Relaxed structures: Fm-3m NaBr(100) on F-43m CdSe(110)

3 cells of NaBr(100) on 2 of CdSe(110), with [011] along [1-10]; the film is strained by +3.8% and −2.2% in the plane and −0.1% along its normal. The learned potential PET-MAD placed the film on the substrate, for up to three pairs of terminations. DFT then relaxed up to 6 Å on each side of the interface, with the rest of the substrate held and the rest of the film rigid, and the same atoms of each slab alone.

The interface (21 Br, 22 Cd, 21 Na and 22 Se atoms), relaxed in r2SCAN+rVV10:
86
Lattice="4.3211 0 0 0 12.2218 0 0 0 56" pbc="T T F"
Se 2.166 1.693 6.816
Se 2.166 7.804 6.816
Cd 0.005 0.479 7.548
Cd 0.005 6.59 7.548
Cd 2.165 3.071 9.04
Cd 2.165 9.182 9.04
Se 0.004 4.598 9.21
Se 0.004 10.708 9.21
Se 2.165 1.574 11.278
Se 2.165 7.685 11.278
Cd 0.005 0.041 11.367
Cd 0.005 6.152 11.367
Cd 2.161 3.056 13.472
Se 0 4.583 13.472
Cd 2.161 9.166 13.472
Se 0 10.694 13.472
Cd 0 0 15.633
Se 2.161 1.528 15.633
Cd 0 6.111 15.633
Se 2.161 7.639 15.633
Cd 2.161 3.056 17.794
Se 0 4.583 17.794
Cd 2.161 9.166 17.794
Se 0 10.694 17.794
Cd 0 0 19.954
Se 2.161 1.528 19.954
Cd 0 6.111 19.954
Se 2.161 7.639 19.954
Cd 2.161 3.056 22.114
Se 0 4.583 22.114
Cd 2.161 9.166 22.114
Se 0 10.694 22.114
Cd 4.311 0.058 24.232
Se 2.152 7.585 24.238
Se 2.151 1.582 24.301
Cd 4.313 6.053 24.299
Cd 2.14 9.197 26.323
Se 4.301 10.694 26.34
Se 4.303 4.566 26.511
Cd 2.142 3.005 26.551
Cd 4.296 6.556 28.2
Cd 4.289 0.113 28.376
Se 2.136 7.889 28.589
Se 2.129 1.515 28.692
Br 4.285 10.99 31.049
Na 2.126 8.865 31.321
Na 2.127 0.885 31.511
Br 4.287 6.737 31.492
Br 4.286 2.838 31.644
Na 2.125 4.748 31.596
Br 2.117 8.944 34.316
Br 2.118 0.721 34.426
Na 4.278 6.867 34.4
Na 4.279 10.953 34.365
Na 4.28 2.816 34.462
Br 2.118 4.858 34.505
Na 2.114 0.772 37.359
Br 4.274 2.809 37.359
Na 2.114 4.846 37.359
Br 4.274 6.883 37.359
Na 2.114 8.92 37.359
Br 4.274 10.957 37.359
Br 2.114 0.772 40.301
Na 4.274 2.809 40.301
Br 2.114 4.846 40.301
Na 4.274 6.883 40.301
Br 2.114 8.92 40.301
Na 4.274 10.957 40.301
Na 2.114 0.772 43.243
Br 4.274 2.809 43.243
Na 2.114 4.846 43.243
Br 4.274 6.883 43.243
Na 2.114 8.92 43.243
Br 4.274 10.957 43.243
Br 2.114 0.768 46.167
Na 4.284 2.812 46.206
Br 2.114 4.843 46.167
Na 4.284 6.886 46.206
Br 2.114 8.916 46.167
Na 4.284 10.96 46.206
Na 2.117 0.769 49.058
Na 2.117 4.843 49.058
Na 2.117 8.917 49.058
Br 4.276 2.804 49.186
Br 4.276 6.878 49.186
Br 4.276 10.951 49.186

The strained slab of Fm-3m NaBr(100) alone (21 Br and 21 Na atoms), relaxed in r2SCAN+rVV10:
42
Lattice="4.3211 0 0 0 12.2218 0 0 0 32" pbc="T T F"
Br 4.266 2.814 7.125
Br 4.263 6.889 7.122
Br 4.266 10.961 7.117
Na 2.11 0.778 7.249
Na 2.108 8.934 7.245
Na 2.1 4.852 7.255
Br 2.102 0.775 10.134
Na 4.264 2.814 10.096
Br 2.103 4.85 10.137
Na 4.263 6.89 10.087
Br 2.102 8.924 10.131
Na 4.267 10.958 10.092
Na 2.101 0.781 13.057
Br 4.262 2.818 13.057
Na 2.101 4.855 13.057
Br 4.262 6.892 13.057
Na 2.101 8.929 13.057
Br 4.262 10.966 13.057
Br 2.101 0.781 15.999
Na 4.262 2.818 15.999
Br 2.101 4.855 15.999
Na 4.262 6.892 15.999
Br 2.101 8.929 15.999
Na 4.262 10.966 15.999
Na 2.101 0.781 18.941
Br 4.262 2.818 18.941
Na 2.101 4.855 18.941
Br 4.262 6.892 18.941
Na 2.101 8.929 18.941
Br 4.262 10.966 18.941
Br 2.101 0.777 21.865
Na 4.272 2.821 21.904
Br 2.101 4.852 21.865
Na 4.272 6.894 21.904
Br 2.101 8.925 21.865
Na 4.272 10.969 21.904
Na 2.104 0.778 24.756
Na 2.104 4.852 24.756
Na 2.104 8.926 24.756
Br 4.264 2.813 24.884
Br 4.264 6.886 24.884
Br 4.264 10.96 24.884
